Relaxed structures from a DFT study of the ligand transfer F* + AlCl(CH3)2 → CH3* + AlFCl(CH3), which hands CH3 to a top Al atom (originally bonded to 4 F and 2 O) on amorphous AlOF

They can include metastable forms and reference structures, such as a clean host or a free molecule. Learned potentials proposed many of the starting structures, and made any amorphous part.

A slab (Al37C2ClF36H6O36), relaxed in r2SCAN+rVV10 with the first 50 atoms held:
118
Lattice="11.8 0 0 0 11.8 0 0 0 27.5" pbc="T T F"
F 10.697 7.894 6
F 9.956 0.698 6.312
F 0.081 10.541 6.388
F 7.578 2.884 6.626
F 10.168 3.12 6.922
Al 11.182 9.065 7.038
F 0.736 4.896 7.112
F 4.406 11.67 7.09
F 0.494 1.266 7.216
F 5.581 4.692 7.21
Al 8.903 1.732 7.39
Al 10.992 11.716 7.613
F 3.149 5.864 7.743
O 7.801 0.434 7.751
O 10.007 10.14 7.834
Al 11.315 3.894 7.93
F 7.989 8.231 7.868
F 2.638 10.022 7.952
Al 6.657 3.512 8.078
O 0.449 8.503 8.326
O 5.63 2.116 8.474
Al 1.987 4.706 8.517
Al 3.735 11.307 8.586
O 10.121 1.186 8.706
Al 4.669 5.369 8.722
Al 6.506 0.613 8.793
F 8.25 3.054 8.789
O 0.904 3.211 8.783
F 10.396 4.955 8.819
Al 1.187 1.349 8.881
O 0.516 11.398 8.9
O 2.969 1.115 9.017
O 3.532 3.892 8.958
O 5.281 7.063 9.12
Al 8.951 9.459 9.069
Al 6.886 7.761 9.151
Al 1.305 9.852 9.228
F 1.041 6.029 9.378
O 5.343 11.234 9.398
Al 4.187 2.355 9.492
O 6.14 4.533 9.494
Al 11.675 7.544 9.806
O 9.956 8.141 9.762
O 7.263 9.385 9.835
O 7.86 6.577 10.014
F 2.766 10.49 10.148
Al 9.255 0.782 10.188
F 3.42 5.972 10.242
F 9.342 10.8 10.253
O 7.462 0.971 10.381
F 0.772 1.476 10.611
O 0.73 8.894 10.706
Al 6.968 5.27 10.875
Al 4.452 7.24 10.918
Al 5.993 10.331 10.856
Al 9.271 7.073 11.048
O 4.946 2.043 11.075
O 5.009 8.899 11.133
O 10.974 6.384 11.185
Al 6.692 2.105 11.513
F 2.369 3.466 11.535
O 10.022 1.254 11.621
O 7.48 3.692 11.657
O 5.58 6.044 11.706
F 11.73 3.516 11.836
O 4.726 11.155 12.041
F 2.647 1.117 12.141
F 7.34 10.425 12.124
Al 1.114 2.155 12.175
O 3.217 7.801 12.216
Al 11.6 5.208 12.316
O 9.023 8.291 12.303
Al 3.775 9.607 12.348
O 8.253 5.962 12.414
Al 0.545 9.419 12.373
Al 4.504 1.057 12.619
O 2.069 10.252 12.84
O 10.82 10.287 12.751
Al 10.545 0.287 12.924
O 1.404 5.444 12.973
Al 8.945 9.939 13.046
O 6.331 1.333 13.075
Al 2.807 4.165 13.136
Al 8.304 4.313 13.136
O 0.429 0.841 13.22
F 0.67 7.919 13.238
F 4.075 2.91 13.348
F 10.236 4.802 13.341
Al 5.444 5.959 13.457
Al 2.362 6.896 13.475
Al 8.058 7.436 13.557
O 3.767 5.537 13.688
O 8.959 11.664 13.713
F 1.619 2.995 13.762
O 6.279 7.418 13.933
Al 1.867 11.699 13.87
F 8.634 2.912 13.985
F 6.633 4.735 13.967
F 4.617 9.368 13.98
F 3.547 0.472 14.154
Al 7.42 0.596 14.282
O 8.032 9.091 14.34
Al 6.269 9.151 14.648
F 6.384 10.963 14.692
F 8.601 6.593 15.043
F 2.479 7.487 15.019
F 1.351 11.26 15.373
F 7.473 1.29 15.773
H 6.011 5.231 16.691
Al 7.979 6.874 16.781
Cl 6.204 8.535 16.77
H 7.521 4.347 16.87
H 9.683 8.718 17.147
C 6.993 5.255 17.173
H 10.33 7.185 17.723
C 9.423 7.793 17.669
H 6.806 5.172 18.248
H 9.156 8.068 18.692

A slab (Al37C2ClF36H6O36), relaxed in r2SCAN+rVV10 with the first 50 atoms held:
118
Lattice="11.8 0 0 0 11.8 0 0 0 27.5" pbc="T T F"
F 10.697 7.894 6
F 9.956 0.698 6.312
F 0.081 10.541 6.388
F 7.578 2.884 6.626
F 10.168 3.12 6.922
Al 11.182 9.065 7.038
F 0.736 4.896 7.112
F 4.406 11.67 7.09
F 0.494 1.266 7.216
F 5.581 4.692 7.21
Al 8.903 1.732 7.39
Al 10.992 11.716 7.613
F 3.149 5.864 7.743
O 7.801 0.434 7.751
O 10.007 10.14 7.834
Al 11.315 3.894 7.93
F 7.989 8.231 7.868
F 2.638 10.022 7.952
Al 6.657 3.512 8.078
O 0.449 8.503 8.326
O 5.63 2.116 8.474
Al 1.987 4.706 8.517
Al 3.735 11.307 8.586
O 10.121 1.186 8.706
Al 4.669 5.369 8.722
Al 6.506 0.613 8.793
F 8.25 3.054 8.789
O 0.904 3.211 8.783
F 10.396 4.955 8.819
Al 1.187 1.349 8.881
O 0.516 11.398 8.9
O 2.969 1.115 9.017
O 3.532 3.892 8.958
O 5.281 7.063 9.12
Al 8.951 9.459 9.069
Al 6.886 7.761 9.151
Al 1.305 9.852 9.228
F 1.041 6.029 9.378
O 5.343 11.234 9.398
Al 4.187 2.355 9.492
O 6.14 4.533 9.494
Al 11.675 7.544 9.806
O 9.956 8.141 9.762
O 7.263 9.385 9.835
O 7.86 6.577 10.014
F 2.766 10.49 10.148
Al 9.255 0.782 10.188
F 3.42 5.972 10.242
F 9.342 10.8 10.253
O 7.462 0.971 10.381
F 0.773 1.476 10.611
O 0.73 8.893 10.706
Al 6.967 5.27 10.875
Al 4.451 7.239 10.919
Al 5.992 10.33 10.856
Al 9.271 7.074 11.046
O 4.945 2.043 11.075
O 5.009 8.898 11.136
O 10.973 6.384 11.185
Al 6.691 2.105 11.514
F 2.37 3.468 11.535
O 10.023 1.255 11.62
O 7.475 3.694 11.664
O 5.578 6.041 11.707
F 11.732 3.515 11.836
O 4.725 11.152 12.044
F 2.648 1.117 12.139
F 7.341 10.435 12.116
Al 1.116 2.155 12.175
O 3.216 7.8 12.218
Al 11.599 5.207 12.317
O 9.021 8.296 12.293
O 8.252 5.963 12.417
Al 0.544 9.42 12.372
Al 3.774 9.606 12.351
Al 4.503 1.056 12.62
O 10.82 10.289 12.748
O 2.068 10.252 12.84
Al 10.546 0.29 12.925
O 1.403 5.444 12.974
Al 8.945 9.945 13.037
O 6.329 1.333 13.076
Al 2.808 4.165 13.136
Al 8.304 4.314 13.141
O 0.43 0.842 13.221
F 0.665 7.92 13.238
F 4.077 2.913 13.348
F 10.233 4.798 13.34
Al 5.444 5.962 13.459
Al 2.361 6.895 13.477
Al 8.053 7.444 13.545
O 3.767 5.539 13.689
O 8.959 11.667 13.71
F 1.62 2.995 13.762
O 6.276 7.426 13.922
Al 1.865 11.698 13.872
F 8.63 2.907 13.982
F 6.64 4.749 13.988
F 4.608 9.368 13.99
F 3.545 0.473 14.154
Al 7.419 0.596 14.281
O 8.024 9.101 14.324
Al 6.266 9.153 14.645
F 6.377 10.964 14.689
F 8.655 6.655 15.035
F 2.47 7.487 15.022
F 1.35 11.256 15.374
F 7.475 1.276 15.778
H 10.63 8.523 16.318
Al 8.417 7.336 16.761
Cl 6.292 8.517 16.768
H 9.43 9.68 16.88
C 9.801 8.662 17.02
H 7.168 5.163 17.29
C 7.962 5.748 17.763
H 8.825 5.083 17.863
H 10.231 8.607 18.023
H 7.625 5.987 18.774

A slab (Al37C2ClF36H6O36), relaxed in r2SCAN+rVV10 with the first 50 atoms held:
118
Lattice="11.8 0 0 0 11.8 0 0 0 27.5" pbc="T T F"
F 10.697 7.894 6
F 9.956 0.698 6.312
F 0.081 10.541 6.388
F 7.578 2.884 6.626
F 10.168 3.12 6.922
Al 11.182 9.065 7.038
F 0.736 4.896 7.112
F 4.406 11.67 7.09
F 0.494 1.266 7.216
F 5.581 4.692 7.21
Al 8.903 1.732 7.39
Al 10.992 11.716 7.613
F 3.149 5.864 7.743
O 7.801 0.434 7.751
O 10.007 10.14 7.834
Al 11.315 3.894 7.93
F 7.989 8.231 7.868
F 2.638 10.022 7.952
Al 6.657 3.512 8.078
O 0.449 8.503 8.326
O 5.63 2.116 8.474
Al 1.987 4.706 8.517
Al 3.735 11.307 8.586
O 10.121 1.186 8.706
Al 4.669 5.369 8.722
Al 6.506 0.613 8.793
F 8.25 3.054 8.789
O 0.904 3.211 8.783
F 10.396 4.955 8.819
Al 1.187 1.349 8.881
O 0.516 11.398 8.9
O 2.969 1.115 9.017
O 3.532 3.892 8.958
O 5.281 7.063 9.12
Al 8.951 9.459 9.069
Al 6.886 7.761 9.151
Al 1.305 9.852 9.228
F 1.041 6.029 9.378
O 5.343 11.234 9.398
Al 4.187 2.355 9.492
O 6.14 4.533 9.494
Al 11.675 7.544 9.806
O 9.956 8.141 9.762
O 7.263 9.385 9.835
O 7.86 6.577 10.014
F 2.766 10.49 10.148
Al 9.255 0.782 10.188
F 3.42 5.972 10.242
F 9.342 10.8 10.253
O 7.462 0.971 10.381
F 0.749 1.46 10.577
O 0.723 8.904 10.716
Al 5.919 10.283 10.808
Al 6.993 5.263 10.899
Al 4.432 7.226 10.886
O 4.871 8.91 10.987
O 4.984 2.06 11.053
Al 9.279 7.046 11.055
O 10.993 6.366 11.156
Al 6.719 2.143 11.509
F 2.42 3.487 11.493
O 10.005 1.184 11.675
O 7.488 3.705 11.73
O 5.573 6.071 11.682
F 11.798 3.472 11.76
F 2.736 1.146 11.972
O 4.716 11.148 11.995
Al 1.189 2.121 12.115
Al 11.618 5.15 12.246
O 3.215 7.776 12.217
O 8.234 5.959 12.3
Al 3.734 9.596 12.27
O 9.198 8.198 12.431
Al 0.606 9.389 12.399
F 6.907 9.874 12.395
Al 4.487 1.062 12.539
O 2.113 10.219 12.846
O 6.322 1.284 13.043
O 1.401 5.415 12.953
O 10.97 10.271 12.984
Al 10.575 0.341 13.067
O 0.563 0.759 13.088
Al 2.822 4.158 13.107
F 10.239 4.673 13.204
F 0.689 7.879 13.24
F 4.101 2.912 13.319
Al 8.308 4.435 13.282
Al 9.283 9.728 13.323
Al 5.419 5.997 13.422
Al 2.355 6.867 13.473
O 8.853 11.453 13.549
F 1.655 2.957 13.71
O 3.756 5.542 13.679
Al 8.175 7.26 13.656
F 6.512 4.744 13.945
O 6.351 7.423 13.883
F 4.667 9.345 13.859
Al 1.882 11.648 13.883
Al 6.429 9.221 14.028
F 3.534 0.496 14.078
Al 7.41 0.46 14.113
F 8.459 2.967 14.096
O 8.17 8.928 14.489
F 8.642 5.922 14.68
F 6.433 10.887 14.712
F 2.481 7.471 15.016
Cl 10.682 1.34 15.258
F 1.44 11.205 15.403
F 7.622 1.123 15.689
H 9.509 4.127 16.68
Al 9.019 1.615 16.791
H 7.803 3.842 16.965
C 8.808 3.493 17.226
H 9.182 10.963 17.511
C 9.136 0.126 18.028
H 8.95 3.688 18.291
H 8.28 0.09 18.707
H 10.033 0.19 18.65

A slab (Al36CF35H3O36), relaxed in r2SCAN+rVV10 with the first 50 atoms held:
111
Lattice="11.8 0 0 0 11.8 0 0 0 27.5" pbc="T T F"
F 10.697 7.894 6
F 9.956 0.698 6.312
F 0.081 10.541 6.388
F 7.578 2.884 6.626
F 10.168 3.12 6.922
Al 11.182 9.065 7.038
F 0.736 4.896 7.112
F 4.406 11.67 7.09
F 0.494 1.266 7.216
F 5.581 4.692 7.21
Al 8.903 1.732 7.39
Al 10.992 11.716 7.613
F 3.149 5.864 7.743
O 7.801 0.434 7.751
O 10.007 10.14 7.834
Al 11.315 3.894 7.93
F 7.989 8.231 7.868
F 2.638 10.022 7.952
Al 6.657 3.512 8.078
O 0.449 8.503 8.326
O 5.63 2.116 8.474
Al 1.987 4.706 8.517
Al 3.735 11.307 8.586
O 10.121 1.186 8.706
Al 4.669 5.369 8.722
Al 6.506 0.613 8.793
F 8.25 3.054 8.789
O 0.904 3.211 8.783
F 10.396 4.955 8.819
Al 1.187 1.349 8.881
O 0.516 11.398 8.9
O 2.969 1.115 9.017
O 3.532 3.892 8.958
O 5.281 7.063 9.12
Al 8.951 9.459 9.069
Al 6.886 7.761 9.151
Al 1.305 9.852 9.228
F 1.041 6.029 9.378
O 5.343 11.234 9.398
Al 4.187 2.355 9.492
O 6.14 4.533 9.494
Al 11.675 7.544 9.806
O 9.956 8.141 9.762
O 7.263 9.385 9.835
O 7.86 6.577 10.014
F 2.766 10.49 10.148
Al 9.255 0.782 10.188
F 3.42 5.972 10.242
F 9.342 10.8 10.253
O 7.462 0.971 10.381
F 0.765 1.519 10.627
O 0.76 8.886 10.708
Al 5.931 10.287 10.81
Al 7.002 5.244 10.901
Al 4.449 7.225 10.888
Al 9.303 7.02 11.045
O 4.894 8.91 10.988
O 4.938 2.006 11.075
O 11.025 6.388 11.113
Al 6.681 2.097 11.523
F 2.362 3.398 11.523
O 10.039 1.19 11.627
O 5.589 6.061 11.687
O 7.379 3.676 11.779
F 11.67 3.608 11.998
O 4.72 11.146 11.998
F 2.612 1.076 12.223
Al 1.054 2.215 12.204
O 3.266 7.786 12.238
O 8.315 5.875 12.311
Al 3.765 9.597 12.29
Al 11.721 5.372 12.355
O 9.188 8.174 12.412
Al 0.674 9.348 12.392
F 6.952 9.904 12.403
Al 4.513 1.031 12.613
O 1.589 5.458 12.832
O 2.129 10.253 12.834
Al 10.589 0.214 12.902
O 10.995 10.215 12.885
O 6.377 1.226 13.058
Al 2.872 4.158 13.101
O 0.419 0.857 13.221
F 0.754 7.857 13.25
F 4.119 2.884 13.316
Al 9.313 9.686 13.328
Al 8.163 4.408 13.357
Al 5.446 6.002 13.431
Al 2.459 6.866 13.508
H 9.205 2.138 13.632
O 8.97 11.451 13.623
O 3.818 5.522 13.743
F 10.751 5.6 13.682
Al 8.239 7.219 13.668
F 1.664 3.022 13.773
O 6.401 7.41 13.847
Al 1.926 11.753 13.806
F 4.714 9.33 13.855
F 6.448 4.677 13.984
Al 6.478 9.192 14.026
F 3.646 0.446 14.155
Al 7.447 0.422 14.222
C 9.259 3.067 14.205
H 10.304 3.372 14.221
O 8.223 8.896 14.495
F 6.485 10.818 14.743
F 8.477 5.897 14.753
F 2.565 7.51 15.032
H 8.954 2.879 15.232
F 1.424 11.319 15.319
F 7.586 1.188 15.669
